Relaxed structures: Pnma Ni3B(011) on P63/mmc V2AlC(0001)

2 cells of Ni3B(011) on 11 of V2AlC(0001), with [01-1] along [5-4-10]; the film is strained by +2.3% and −4.2% in the plane and +1.2% along its normal. The learned potential PET-MAD placed the film on the substrate, for up to three pairs of terminations. DFT then relaxed up to 6 Å on each side of the interface, with the rest of the substrate held and the rest of the film rigid, and the same atoms of each slab alone.

The interface (22 Al, 32 B, 22 C, 96 Ni and 44 V atoms), relaxed in r2SCAN+rVV10:
216
Lattice="-1.4399 7.4818 0 -10.0791 -2.4939 0 0 0 40.32" pbc="T T F"
Al -10.078 -0.827 7.147
Al -7.198 -0.827 7.147
Al -4.318 -0.827 7.147
Al -8.638 1.667 7.147
Al -5.758 1.667 7.147
Al -2.878 1.667 7.147
Al -10.078 4.161 7.147
Al -7.198 4.161 7.147
Al -4.318 4.161 7.147
Al -1.438 4.161 7.147
Al -2.878 6.655 7.147
V -8.639 -1.661 9.351
V -10.078 0.833 9.351
V -7.199 0.833 9.351
V -4.319 0.833 9.351
V -1.439 0.833 9.351
V -8.639 3.327 9.351
V -5.759 3.327 9.351
V -2.879 3.327 9.351
V -7.199 5.821 9.351
V -4.319 5.821 9.351
V -1.439 5.821 9.351
C -8.639 0.004 10.474
C -5.759 0.004 10.474
C -2.88 0.004 10.474
C 0 0.004 10.474
C -10.079 2.497 10.474
C -7.199 2.497 10.474
C -4.319 2.497 10.474
C -1.44 2.497 10.474
C -8.639 4.991 10.474
C -5.759 4.991 10.474
C -2.88 4.991 10.474
V -10.079 -0.829 11.607
V -7.199 -0.829 11.607
V -4.319 -0.829 11.607
V -8.639 1.665 11.607
V -5.759 1.665 11.607
V -2.879 1.665 11.607
V -10.079 4.159 11.607
V -7.199 4.159 11.607
V -4.319 4.159 11.607
V -1.44 4.159 11.607
V -2.879 6.653 11.607
Al -8.639 -1.663 13.755
Al -10.079 0.831 13.755
Al -7.199 0.831 13.755
Al -4.32 0.831 13.755
Al -1.44 0.831 13.755
Al -8.639 3.325 13.755
Al -5.76 3.325 13.755
Al -2.88 3.325 13.755
Al -7.199 5.819 13.755
Al -4.32 5.819 13.755
Al -1.44 5.819 13.755
V -4.304 -0.852 15.912
V -10.089 -0.826 15.905
V -7.226 -0.818 15.908
V -2.876 1.638 15.905
V -8.628 1.667 15.948
V -5.785 1.67 15.892
V -1.432 4.144 15.898
V -10.07 4.161 15.896
V -7.206 4.155 15.932
V -4.338 4.164 15.899
V -2.893 6.641 15.92
C -5.767 0.012 16.976
C -10.042 2.491 17.023
C -4.342 2.478 16.977
C -1.452 2.479 17.043
C -8.658 5.007 17.041
C -2.886 4.99 17.019
C -1.456 7.473 17.01
C -8.64 0.021 17.058
C -2.875 -0.027 17.053
C -7.211 2.508 17.072
C -5.753 4.983 17.064
V -8.698 -1.649 18.123
V -4.346 0.829 18.103
V -2.909 3.314 18.067
V -1.389 5.791 18.083
V -7.218 5.873 18.1
V -10.11 0.846 18.164
V -7.13 0.839 18.206
V -1.446 0.815 18.18
V -5.75 3.281 18.174
V -8.668 3.394 18.228
V -4.308 5.787 18.223
Ni -3.568 2.032 19.928
Ni -8.677 0.693 20.044
B -5.563 1.726 20.012
B -10.048 4.534 20.014
Ni -1.957 6.488 20.048
Ni -7.376 -1.232 20.067
Ni -7.312 2.641 20.116
Ni -2.183 4.071 20.114
Ni -6.856 4.891 20.064
Ni -2.611 -0.032 20.168
Ni -9.883 -1.31 20.444
Ni -5.004 -0.206 20.376
B -10.645 0.565 20.436
Ni -10.028 2.559 20.415
B -5.093 5.788 20.411
Ni -4.889 3.797 20.553
Ni -8.623 4.249 21.446
Ni -6.832 0.756 21.499
Ni -1.839 1.989 21.487
Ni -3.481 5.537 21.534
B -6.284 -1.305 21.795
B -1.248 0.021 21.789
B -8.378 2.12 21.765
B -3.309 3.371 21.77
Ni -4.62 1.82 22.072
Ni -10.986 4.172 22.138
Ni -9.658 0.62 22.194
Ni -5.936 5.461 22.196
Ni -8.174 -1.232 22.443
Ni -3.127 -0.003 22.531
Ni -6.676 3.068 22.495
Ni -1.632 4.276 22.542
Ni -5.706 -0.112 23.394
Ni -0.674 1.149 23.399
Ni -9.237 2.939 23.387
Ni -4.208 4.177 23.386
Ni -7.802 1.073 23.703
Ni -2.797 2.314 23.706
Ni -7.829 5.001 23.671
Ni -2.753 6.26 23.707
B -9.051 -0.489 24.065
B -4.029 0.765 24.085
B -11.096 2.945 24.09
B -6.077 4.191 24.096
Ni -10.375 0.935 24.446
Ni -5.354 2.176 24.391
Ni -10.388 4.84 24.394
Ni -5.355 6.08 24.433
Ni -7.39 -0.866 25.096
Ni -2.351 0.381 25.096
Ni -7.43 3.037 25.087
Ni -2.39 4.284 25.087
B -6.697 1.041 25.42
B -1.657 2.288 25.42
B -8.755 4.458 25.441
B -3.715 5.705 25.441
Ni -9.997 -1.032 25.799
Ni -4.958 0.215 25.799
Ni -10.005 2.892 25.789
Ni -4.965 4.139 25.789
Ni -8.557 1.008 26.134
Ni -3.518 2.255 26.134
Ni -7.065 5.297 26.151
Ni -2.025 6.544 26.151
Ni -6.127 2.201 27.005
Ni -1.087 3.448 27.005
Ni -9.673 5.242 27.02
Ni -4.634 6.489 27.02
Ni -6.794 -0.199 27.357
Ni -1.754 1.048 27.357
Ni -8.226 3.359 27.368
Ni -3.186 4.606 27.368
B -10.094 -2.271 27.738
B -5.054 -1.024 27.738
B -9.477 1.792 27.712
B -4.438 3.039 27.712
Ni -9.401 -0.365 28.059
Ni -4.361 0.882 28.059
Ni -10.803 3.213 28.069
Ni -5.764 4.46 28.069
Ni -7.83 1.413 28.739
Ni -2.791 2.66 28.739
Ni -7.857 5.316 28.73
Ni -2.818 6.563 28.73
B -7.734 -0.741 29.083
B -2.694 0.506 29.083
B -7.125 3.313 29.071
B -2.085 4.56 29.071
Ni -10.438 5.173 29.436
Ni -5.398 6.42 29.436
Ni -10.408 1.254 29.457
Ni -5.369 2.501 29.457
Ni -6.044 0.115 29.799
Ni -1.005 1.362 29.799
Ni -8.991 3.314 29.773
Ni -3.952 4.561 29.773
Ni -8.658 0.017 30.639
Ni -3.618 1.264 30.639
Ni -6.519 4.469 30.631
Ni -1.48 5.716 30.631
Ni -7.224 2.064 30.952
Ni -2.185 3.311 30.952
Ni -8.624 5.625 30.973
Ni -3.585 6.872 30.973
B -9.86 4.077 31.439
B -4.82 5.324 31.439
B -10.508 0.022 31.468
B -5.469 1.269 31.468
Ni -9.831 -1.974 31.696
Ni -4.792 -0.728 31.696
Ni -9.699 1.975 31.673
Ni -4.659 3.222 31.673
Ni -6.88 0.07 32.456
Ni -1.84 1.317 32.456
Ni -8.15 3.68 32.482
Ni -3.111 4.927 32.482
B -7.565 5.643 32.68
B -2.525 6.89 32.68
B -8.12 1.631 32.77
B -3.08 2.878 32.77
Ni -9.25 0.022 33.03
Ni -4.21 1.268 33.03
Ni -10.928 3.496 33.042
Ni -5.889 4.743 33.042
Ni -6.315 2.311 33.139
Ni -1.276 3.558 33.139
Ni -9.453 5.49 33.201
Ni -4.413 6.737 33.201

The strained slab of Pnma Ni3B(011) alone (32 B and 96 Ni atoms), relaxed in r2SCAN+rVV10:
128
Lattice="-1.4399 7.4818 0 -10.0791 -2.4939 0 0 0 26.88" pbc="T T F"
Ni -8.801 0.783 6.8
Ni -3.762 2.029 6.8
Ni -6.907 5.194 6.852
Ni -1.867 6.441 6.851
Ni -7.577 -1.222 6.98
Ni -2.537 0.025 6.98
Ni -7.33 2.786 6.96
Ni -2.292 4.033 6.96
B -10.145 4.646 7.24
B -5.105 5.893 7.241
B -5.66 1.879 7.333
B -0.621 3.126 7.331
Ni -9.947 -1.277 7.546
Ni -4.907 -0.03 7.547
Ni -10.111 2.594 7.531
Ni -5.071 3.841 7.531
Ni -6.992 0.758 8.312
Ni -1.952 2.006 8.312
Ni -8.555 4.295 8.332
Ni -3.515 5.543 8.333
B -6.311 -1.238 8.53
B -1.272 0.01 8.53
B -8.395 2.189 8.55
B -3.355 3.437 8.552
Ni -9.628 0.641 9.037
Ni -4.588 1.889 9.038
Ni -11.042 4.194 9.056
Ni -6.002 5.44 9.056
Ni -8.174 -1.25 9.365
Ni -3.135 -0.003 9.365
Ni -6.69 3.034 9.377
Ni -1.65 4.282 9.377
Ni -5.733 -0.1 10.207
Ni -0.694 1.147 10.207
Ni -9.264 2.935 10.232
Ni -4.224 4.183 10.233
Ni -7.814 1.075 10.578
Ni -2.775 2.322 10.578
Ni -7.848 4.998 10.558
Ni -2.808 6.245 10.559
B -9.08 -0.487 10.937
B -4.04 0.76 10.937
B -6.092 4.188 10.954
B -1.052 5.434 10.954
Ni -10.403 0.933 11.282
Ni -5.364 2.18 11.282
Ni -10.42 4.838 11.273
Ni -5.381 6.085 11.274
Ni -7.451 3.038 11.948
Ni -2.412 4.285 11.948
Ni -7.412 -0.865 11.957
Ni -2.372 0.382 11.957
B -6.719 1.042 12.281
B -1.679 2.289 12.281
B -8.776 4.459 12.302
B -3.737 5.706 12.302
Ni -10.026 2.893 12.65
Ni -4.987 4.14 12.65
Ni -10.019 -1.031 12.66
Ni -4.979 0.216 12.66
Ni -8.579 1.009 12.995
Ni -3.54 2.256 12.995
Ni -7.087 5.298 13.012
Ni -2.047 6.545 13.012
Ni -6.149 2.202 13.866
Ni -1.109 3.449 13.866
Ni -9.695 5.243 13.881
Ni -4.655 6.49 13.881
Ni -6.815 -0.198 14.218
Ni -1.776 1.049 14.218
Ni -8.247 3.36 14.229
Ni -3.208 4.607 14.229
B -10.115 -2.27 14.599
B -5.076 -1.023 14.599
B -9.499 1.793 14.573
B -4.46 3.04 14.573
Ni -9.422 -0.364 14.92
Ni -4.383 0.883 14.92
Ni -10.825 3.214 14.93
Ni -5.785 4.461 14.93
Ni -7.852 1.414 15.6
Ni -2.812 2.661 15.6
Ni -7.879 5.317 15.591
Ni -2.84 6.564 15.591
B -7.755 -0.74 15.944
B -2.716 0.507 15.944
B -7.146 3.314 15.932
B -2.107 4.561 15.932
Ni -10.43 1.255 16.318
Ni -5.39 2.502 16.318
Ni -10.46 5.174 16.297
Ni -5.42 6.421 16.297
Ni -9.013 3.315 16.634
Ni -3.974 4.562 16.634
Ni -6.066 0.116 16.66
Ni -1.026 1.363 16.66
Ni -8.68 0.018 17.5
Ni -3.64 1.265 17.5
Ni -6.541 4.47 17.492
Ni -1.502 5.717 17.492
Ni -7.246 2.065 17.813
Ni -2.206 3.312 17.813
Ni -8.646 5.626 17.835
Ni -3.607 6.873 17.835
B -10.53 0.023 18.329
B -5.491 1.27 18.329
B -9.882 4.078 18.3
B -4.842 5.325 18.3
Ni -9.72 1.977 18.534
Ni -4.681 3.224 18.534
Ni -9.853 -1.973 18.557
Ni -4.814 -0.726 18.557
Ni -6.901 0.071 19.316
Ni -1.862 1.318 19.316
Ni -8.172 3.681 19.343
Ni -3.133 4.928 19.343
B -7.586 5.644 19.541
B -2.547 6.891 19.541
B -8.141 1.632 19.631
B -3.102 2.879 19.631
Ni -9.271 0.023 19.891
Ni -4.232 1.27 19.891
Ni -10.95 3.497 19.904
Ni -5.911 4.744 19.904
Ni -6.337 2.312 20
Ni -1.298 3.559 20
Ni -9.475 5.492 20.062
Ni -4.435 6.739 20.062

The interface (22 Al, 32 B, 22 C, 96 Ni and 44 V atoms), relaxed in r2SCAN+rVV10:
216
Lattice="-1.4399 7.4818 0 -10.0791 -2.4939 0 0 0 40.32" pbc="T T F"
Al -10.078 -0.827 6.843
Al -7.198 -0.827 6.843
Al -4.318 -0.827 6.843
Al -8.638 1.667 6.843
Al -5.758 1.667 6.843
Al -2.878 1.667 6.843
Al -10.078 4.161 6.843
Al -7.198 4.161 6.843
Al -4.318 4.161 6.843
Al -1.438 4.161 6.843
Al -2.878 6.655 6.843
V -8.639 -1.661 9.047
V -10.078 0.833 9.047
V -7.199 0.833 9.047
V -4.319 0.833 9.047
V -1.439 0.833 9.047
V -8.639 3.327 9.047
V -5.759 3.327 9.047
V -2.879 3.327 9.047
V -7.199 5.821 9.047
V -4.319 5.821 9.047
V -1.439 5.821 9.047
C -8.639 0.004 10.171
C -5.759 0.004 10.171
C -2.88 0.004 10.171
C 0 0.004 10.171
C -10.079 2.497 10.171
C -7.199 2.497 10.171
C -4.319 2.497 10.171
C -1.44 2.497 10.171
C -8.639 4.991 10.171
C -5.759 4.991 10.171
C -2.88 4.991 10.171
V -10.079 -0.829 11.303
V -7.199 -0.829 11.303
V -4.319 -0.829 11.303
V -8.639 1.665 11.303
V -5.759 1.665 11.303
V -2.879 1.665 11.303
V -10.079 4.159 11.303
V -7.199 4.159 11.303
V -4.319 4.159 11.303
V -1.44 4.159 11.303
V -2.879 6.653 11.303
Al -8.639 -1.663 13.451
Al -10.079 0.831 13.451
Al -7.199 0.831 13.451
Al -4.32 0.831 13.451
Al -1.44 0.831 13.451
Al -8.639 3.325 13.451
Al -5.76 3.325 13.451
Al -2.88 3.325 13.451
Al -7.199 5.819 13.451
Al -4.32 5.819 13.451
Al -1.44 5.819 13.451
V -7.215 -0.857 15.594
V -10.089 -0.84 15.629
V -4.317 -0.831 15.57
V -8.637 1.655 15.597
V -5.769 1.694 15.585
V -2.863 1.685 15.633
V -1.46 4.137 15.591
V -10.075 4.163 15.601
V -7.202 4.157 15.635
V -4.329 4.164 15.62
V -2.885 6.675 15.602
C -5.777 0.003 16.648
C -10.068 -2.481 16.748
C -8.643 -0.018 16.717
C -2.865 0.027 16.724
C -10.084 2.479 16.679
C -4.298 2.532 16.735
C -5.782 5.005 16.74
C -2.905 4.988 16.709
C -7.204 2.508 16.768
C -1.447 2.484 16.782
C -8.62 4.969 16.755
V -4.359 0.838 17.734
V -7.192 0.82 17.796
V -10.101 0.861 17.834
V -1.444 5.779 17.756
V -4.365 5.882 17.828
V -8.595 -1.685 17.871
V -8.688 3.307 17.864
V -5.734 3.322 17.87
V -7.157 5.914 17.878
V -1.401 0.817 17.974
V -2.824 3.361 17.954
B -4.401 -0.404 19.548
B -1.376 4.391 19.542
Ni -8.573 0.322 19.611
Ni -3.287 1.497 19.628
B -9.655 -1.41 19.732
Ni -7.911 4.457 19.65
Ni -2.98 5.567 19.663
Ni -5.793 1.264 19.872
B -6.468 3.175 19.913
Ni -10.752 4.044 19.885
Ni -5.534 5.037 19.87
Ni -0.935 2.474 20.032
Ni -7.919 -1.653 20.801
Ni -7.893 2.209 20.804
Ni -2.896 3.486 20.824
Ni -2.913 -0.496 20.886
B -9.21 3.667 21.139
B -7.177 0.227 21.185
Ni -5.441 -0.728 21.296
B -2.187 1.409 21.31
Ni -10.49 2.087 21.325
B -4.149 4.903 21.312
Ni -0.404 0.582 21.467
Ni -5.415 3.298 21.535
Ni -9.094 0.178 21.916
Ni -4.075 1.385 21.901
Ni -7.535 4.444 21.989
Ni -2.452 5.732 21.987
Ni -6.619 1.39 22.74
Ni -1.562 2.66 22.739
Ni -10.132 4.428 22.727
Ni -5.108 5.695 22.814
Ni -7.225 -0.999 23.056
Ni -2.199 0.254 23.104
Ni -8.743 2.515 23.083
Ni -3.667 3.787 23.121
B -9.946 0.963 23.481
B -4.915 2.215 23.466
B -6.966 5.635 23.509
B -1.906 6.906 23.51
Ni -9.858 -1.188 23.792
Ni -4.855 0.052 23.773
Ni -6.217 3.642 23.831
Ni -1.153 4.89 23.799
Ni -8.279 0.589 24.485
Ni -3.262 1.836 24.493
Ni -8.342 4.489 24.469
Ni -3.267 5.751 24.488
B -8.2 -1.561 24.829
B -3.161 -0.314 24.829
B -7.582 2.503 24.808
B -2.543 3.75 24.808
Ni -5.843 1.677 25.187
Ni -0.803 2.924 25.187
Ni -10.89 4.354 25.177
Ni -5.85 5.601 25.177
Ni -6.51 -0.722 25.539
Ni -1.471 0.524 25.539
Ni -9.443 2.47 25.523
Ni -4.403 3.717 25.523
Ni -9.119 -0.777 26.408
Ni -4.079 0.47 26.408
Ni -7.012 3.663 26.393
Ni -1.973 4.91 26.393
Ni -7.679 1.263 26.745
Ni -2.64 2.51 26.745
Ni -9.111 4.821 26.756
Ni -4.071 6.068 26.756
B -5.939 0.438 27.126
B -0.9 1.685 27.126
B -10.363 3.254 27.101
B -5.323 4.501 27.101
Ni -10.286 1.098 27.447
Ni -5.247 2.344 27.447
Ni -6.649 5.922 27.457
Ni -1.61 7.169 27.457
Ni -7.314 -0.704 28.129
Ni -2.274 0.543 28.129
Ni -8.714 2.874 28.139
Ni -3.675 4.121 28.139
B -8.621 0.722 28.47
B -3.582 1.969 28.47
B -8.011 4.774 28.457
B -2.971 6.021 28.457
Ni -9.876 -0.844 28.824
Ni -4.837 0.403 28.824
Ni -6.26 3.961 28.846
Ni -1.22 5.208 28.846
Ni -6.934 1.571 29.191
Ni -1.895 2.818 29.191
Ni -9.874 4.768 29.163
Ni -4.835 6.015 29.163
Ni -9.539 1.482 30.027
Ni -4.499 2.729 30.027
Ni -7.413 5.933 30.017
Ni -2.373 7.18 30.017
Ni -8.073 -0.402 30.397
Ni -3.033 0.845 30.397
Ni -8.107 3.54 30.365
Ni -3.068 4.787 30.365
B -9.308 -1.952 30.804
B -4.268 -0.705 30.804
B -6.356 2.736 30.838
B -1.316 3.983 30.838
Ni -5.656 0.735 31.065
Ni -0.617 1.981 31.065
Ni -10.609 3.422 31.056
Ni -5.569 4.669 31.056
Ni -7.779 1.555 31.814
Ni -2.74 2.802 31.814
Ni -9.041 5.165 31.894
Ni -4.002 6.412 31.894
B -7.046 -0.374 32.141
B -2.006 0.873 32.141
B -8.966 3.088 32.176
B -3.926 4.335 32.176
Ni -10.152 1.456 32.449
Ni -5.113 2.703 32.449
Ni -5.324 -1.261 32.45
Ni -0.284 -0.014 32.45
Ni -7.182 3.787 32.629
Ni -2.142 5.034 32.629
Ni -8.93 -0.536 32.699
Ni -3.891 0.711 32.699
Ni -6.203 0.795 33.443
Ni -1.164 2.041 33.443
Ni -10.191 3.643 33.505
Ni -5.152 4.89 33.505

The strained slab of Pnma Ni3B(011) alone (32 B and 96 Ni atoms), relaxed in r2SCAN+rVV10:
128
Lattice="-1.4399 7.4818 0 -10.0791 -2.4939 0 0 0 28" pbc="T T F"
Ni -8.391 0.281 7.028
Ni -3.352 1.528 7.028
Ni -8.267 4.228 6.996
Ni -3.227 5.475 6.996
B -9.498 -1.245 7.46
B -4.459 0.002 7.46
B -6.649 3.401 7.529
B -1.61 4.648 7.529
Ni -5.861 1.388 7.629
Ni -0.822 2.635 7.629
Ni -10.897 4.042 7.575
Ni -5.857 5.289 7.575
Ni -7.86 -1.685 8.345
Ni -2.82 -0.438 8.345
Ni -7.976 2.205 8.331
Ni -2.936 3.452 8.331
B -7.227 0.28 8.644
B -2.188 1.527 8.644
B -9.26 3.707 8.646
B -4.221 4.954 8.646
Ni -10.418 2.089 8.948
Ni -5.378 3.336 8.948
Ni -5.522 -0.643 8.95
Ni -0.482 0.604 8.95
Ni -9.106 0.148 9.352
Ni -4.067 1.395 9.352
Ni -7.508 4.465 9.368
Ni -2.468 5.713 9.368
Ni -6.638 1.403 10.24
Ni -1.599 2.65 10.24
Ni -10.14 4.451 10.258
Ni -5.101 5.698 10.258
Ni -7.269 -0.988 10.589
Ni -2.229 0.259 10.589
Ni -8.727 2.558 10.604
Ni -3.688 3.804 10.604
B -9.961 0.973 10.933
B -4.922 2.22 10.933
B -6.97 5.644 10.958
B -1.931 6.891 10.958
Ni -9.887 -1.179 11.268
Ni -4.848 0.068 11.268
Ni -6.229 3.656 11.276
Ni -1.19 4.903 11.276
Ni -8.315 0.606 11.978
Ni -3.276 1.853 11.978
Ni -8.331 4.513 11.963
Ni -3.292 5.76 11.963
B -8.219 -1.546 12.312
B -3.179 -0.299 12.312
B -7.601 2.518 12.291
B -2.561 3.765 12.291
Ni -5.862 1.692 12.67
Ni -0.822 2.939 12.67
Ni -10.909 4.369 12.659
Ni -5.869 5.616 12.659
Ni -6.529 -0.708 13.022
Ni -1.49 0.539 13.022
Ni -9.462 2.485 13.005
Ni -4.422 3.732 13.005
Ni -9.137 -0.762 13.891
Ni -4.098 0.484 13.891
Ni -7.031 3.678 13.876
Ni -1.992 4.925 13.876
Ni -7.698 1.278 14.227
Ni -2.658 2.525 14.227
Ni -9.13 4.836 14.239
Ni -4.09 6.083 14.239
B -5.958 0.453 14.609
B -0.918 1.7 14.609
B -10.381 3.269 14.583
B -5.342 4.516 14.583
Ni -10.305 1.112 14.93
Ni -5.265 2.359 14.93
Ni -6.668 5.937 14.94
Ni -1.628 7.184 14.94
Ni -7.332 -0.689 15.612
Ni -2.293 0.558 15.612
Ni -8.733 2.889 15.621
Ni -3.693 4.136 15.621
B -8.029 4.788 15.94
B -2.99 6.035 15.94
B -8.64 0.737 15.953
B -3.6 1.984 15.953
Ni -9.895 -0.829 16.306
Ni -4.855 0.417 16.306
Ni -6.278 3.976 16.329
Ni -1.239 5.223 16.329
Ni -9.893 4.783 16.645
Ni -4.853 6.03 16.645
Ni -6.953 1.586 16.673
Ni -1.913 2.833 16.673
Ni -9.557 1.497 17.509
Ni -4.518 2.744 17.509
Ni -7.432 5.948 17.499
Ni -2.392 7.195 17.499
Ni -8.126 3.555 17.848
Ni -3.086 4.802 17.848
Ni -8.091 -0.387 17.88
Ni -3.052 0.86 17.88
B -9.326 -1.937 18.287
B -4.287 -0.69 18.287
B -6.374 2.751 18.32
B -1.335 3.998 18.32
Ni -5.675 0.749 18.547
Ni -0.635 1.996 18.547
Ni -10.628 3.437 18.539
Ni -5.588 4.684 18.539
Ni -7.798 1.57 19.297
Ni -2.758 2.817 19.297
Ni -9.06 5.18 19.376
Ni -4.021 6.427 19.376
B -7.064 -0.359 19.624
B -2.025 0.888 19.624
B -8.985 3.103 19.658
B -3.945 4.349 19.658
Ni -5.342 -1.246 19.933
Ni -0.303 0.001 19.933
Ni -10.171 1.471 19.932
Ni -5.132 2.718 19.932
Ni -7.2 3.801 20.111
Ni -2.161 5.048 20.111
Ni -8.949 -0.521 20.182
Ni -3.909 0.726 20.182
Ni -6.222 0.809 20.925
Ni -1.182 2.056 20.925
Ni -10.21 3.657 20.987
Ni -5.17 4.904 20.987

The interface (22 Al, 32 B, 22 C, 96 Ni and 44 V atoms), relaxed in r2SCAN+rVV10:
216
Lattice="-1.4399 7.4818 0 -10.0791 -2.4939 0 0 0 40.32" pbc="T T F"
Al -10.078 -0.827 6.654
Al -7.198 -0.827 6.654
Al -4.318 -0.827 6.654
Al -8.638 1.667 6.654
Al -5.758 1.667 6.654
Al -2.878 1.667 6.654
Al -10.078 4.161 6.654
Al -7.198 4.161 6.654
Al -4.318 4.161 6.654
Al -1.438 4.161 6.654
Al -2.878 6.655 6.654
V -8.639 -1.661 8.858
V -10.078 0.833 8.858
V -7.199 0.833 8.858
V -4.319 0.833 8.858
V -1.439 0.833 8.858
V -8.639 3.327 8.858
V -5.759 3.327 8.858
V -2.879 3.327 8.858
V -7.199 5.821 8.858
V -4.319 5.821 8.858
V -1.439 5.821 8.858
C -8.639 0.004 9.982
C -5.759 0.004 9.982
C -2.88 0.004 9.982
C 0 0.004 9.982
C -10.079 2.497 9.982
C -7.199 2.497 9.982
C -4.319 2.497 9.982
C -1.44 2.497 9.982
C -8.639 4.991 9.982
C -5.759 4.991 9.982
C -2.88 4.991 9.982
V -10.079 -0.829 11.114
V -7.199 -0.829 11.114
V -4.319 -0.829 11.114
V -8.639 1.665 11.114
V -5.759 1.665 11.114
V -2.879 1.665 11.114
V -10.079 4.159 11.114
V -7.199 4.159 11.114
V -4.319 4.159 11.114
V -1.44 4.159 11.114
V -2.879 6.653 11.114
Al -8.639 -1.663 13.262
Al -10.079 0.831 13.262
Al -7.199 0.831 13.262
Al -4.32 0.831 13.262
Al -1.44 0.831 13.262
Al -8.639 3.325 13.262
Al -5.76 3.325 13.262
Al -2.88 3.325 13.262
Al -7.199 5.819 13.262
Al -4.32 5.819 13.262
Al -1.44 5.819 13.262
V -10.072 -0.813 15.44
V -4.3 -0.824 15.431
V -8.665 1.624 15.386
V -5.731 1.654 15.394
V -2.887 1.653 15.435
V -1.447 4.126 15.405
V -10.07 4.184 15.428
V -7.203 4.194 15.425
V -4.331 4.153 15.413
V -2.875 6.662 15.403
V -7.194 -0.845 15.459
C -7.189 2.486 16.436
C -10.068 -2.484 16.545
C -5.714 0.036 16.532
C -10.127 2.446 16.484
C -2.865 4.976 16.488
C -8.65 0.02 16.592
C -2.87 0.005 16.559
C -4.34 2.501 16.555
C -1.444 2.49 16.564
C -8.611 5.002 16.63
C -5.737 4.997 16.566
V -8.673 3.163 17.516
V -7.169 0.874 17.6
V -5.816 3.301 17.635
V -2.902 3.329 17.632
V -4.237 5.803 17.641
V -1.452 5.809 17.624
V -8.674 -1.605 17.709
V -1.425 0.818 17.663
V -4.284 0.866 17.746
V -7.081 5.947 17.71
V -10.129 0.806 17.821
Ni -8.405 4.629 19.062
B -10.261 -0.997 19.448
Ni -7.088 -0.402 19.554
Ni -7.984 2.015 19.626
Ni -2.067 2.092 19.634
Ni -10.17 2.84 19.56
Ni -4.835 4.245 19.562
Ni -2.258 4.47 19.578
Ni -3.398 -0.768 19.71
B -5.152 0.057 19.768
B -6.815 3.659 19.849
Ni -2.416 6.983 19.763
Ni -5.628 1.981 19.872
Ni -10.315 5.257 20.069
Ni -6.862 5.627 20.481
B -0.79 3.531 20.659
Ni -9.052 0.092 20.75
Ni -3.746 1.18 21.032
B -4.224 3.165 21.224
Ni -8.552 3.895 21.192
Ni -3.569 5.258 21.217
B -9.376 2.025 21.325
B -7.363 -1.389 21.366
B -2.27 -0.183 21.384
Ni -0.892 1.262 21.593
Ni -6.005 0.159 21.685
Ni -6 3.857 21.722
Ni -1.083 5.415 21.706
Ni -2.369 3.219 21.941
Ni -7.519 1.921 22.06
Ni -5.377 6.417 22.212
Ni -10.354 5.207 22.348
Ni -9.974 0.796 22.886
Ni -4.872 2.046 22.955
Ni -7.801 5.288 22.968
Ni -2.799 6.534 23.038
Ni -7.841 -0.316 23.248
Ni -2.756 0.93 23.262
Ni -9.285 3.163 23.313
Ni -4.225 4.413 23.304
B -6.582 1.224 23.651
B -1.567 2.489 23.651
B -11.017 3.97 23.749
B -5.96 5.225 23.735
Ni -5.284 -0.206 24.023
Ni -0.261 1.061 24.023
Ni -6.701 3.352 23.98
Ni -1.67 4.596 23.973
Ni -8.259 1.587 24.691
Ni -3.22 2.834 24.691
Ni -9.66 5.166 24.682
Ni -4.62 6.413 24.682
B -8.952 -0.32 25.015
B -3.913 0.927 25.015
B -8.335 3.744 25.036
B -3.295 4.991 25.036
Ni -5.652 1.753 25.394
Ni -0.613 3 25.394
Ni -7.085 5.311 25.384
Ni -2.045 6.558 25.384
Ni -7.092 -0.288 25.729
Ni -2.052 0.959 25.729
Ni -10.024 2.905 25.746
Ni -4.985 4.152 25.746
Ni -9.522 -1.48 26.6
Ni -4.483 -0.233 26.6
Ni -7.416 2.96 26.615
Ni -2.377 4.207 26.615
Ni -8.856 0.919 26.951
Ni -3.816 2.166 26.951
Ni -8.864 4.843 26.963
Ni -3.824 6.09 26.963
B -6.172 -1.071 27.307
B -1.133 0.176 27.307
B -10.595 1.745 27.333
B -5.556 2.992 27.333
Ni -6.249 1.085 27.654
Ni -1.209 2.332 27.654
Ni -6.286 4.989 27.664
Ni -1.246 6.236 27.664
Ni -7.836 -0.695 28.337
Ni -2.796 0.552 28.337
Ni -9.226 2.887 28.333
Ni -4.187 4.134 28.333
B -7.919 1.457 28.674
B -2.879 2.704 28.674
B -9.963 4.874 28.683
B -4.923 6.12 28.683
Ni -6.658 3.033 29.007
Ni -1.619 4.28 29.007
Ni -5.227 -0.528 29.06
Ni -0.188 0.719 29.06
Ni -8.089 4.91 29.341
Ni -3.049 6.157 29.341
Ni -9.613 0.624 29.418
Ni -4.573 1.871 29.418
Ni -7.017 0.679 30.227
Ni -1.977 1.926 30.227
Ni -10.53 3.695 30.263
Ni -5.49 4.942 30.263
Ni -8.42 -1.389 30.579
Ni -3.381 -0.142 30.579
Ni -8.386 2.598 30.618
Ni -3.346 3.845 30.618
B -10.191 -0.559 31.038
B -5.151 0.688 31.038
B -7.235 4.184 30.98
B -2.195 5.431 30.98
Ni -5.963 -1.25 31.262
Ni -0.924 -0.003 31.262
Ni -5.982 2.668 31.307
Ni -0.943 3.915 31.307
Ni -8.86 0.677 31.96
Ni -3.821 1.924 31.96
B -9.63 2.57 32.08
B -4.591 3.817 32.08
Ni -8.858 4.412 32.176
Ni -3.819 5.659 32.176
B -7.606 -0.848 32.36
B -2.566 0.399 32.36
Ni -6.402 0.748 32.603
Ni -1.363 1.995 32.603
Ni -6.191 4.712 32.641
Ni -1.152 5.959 32.641
Ni -9.35 -1.625 32.796
Ni -4.31 -0.378 32.796
Ni -6.39 -1.4 33.701
Ni -1.351 -0.153 33.701
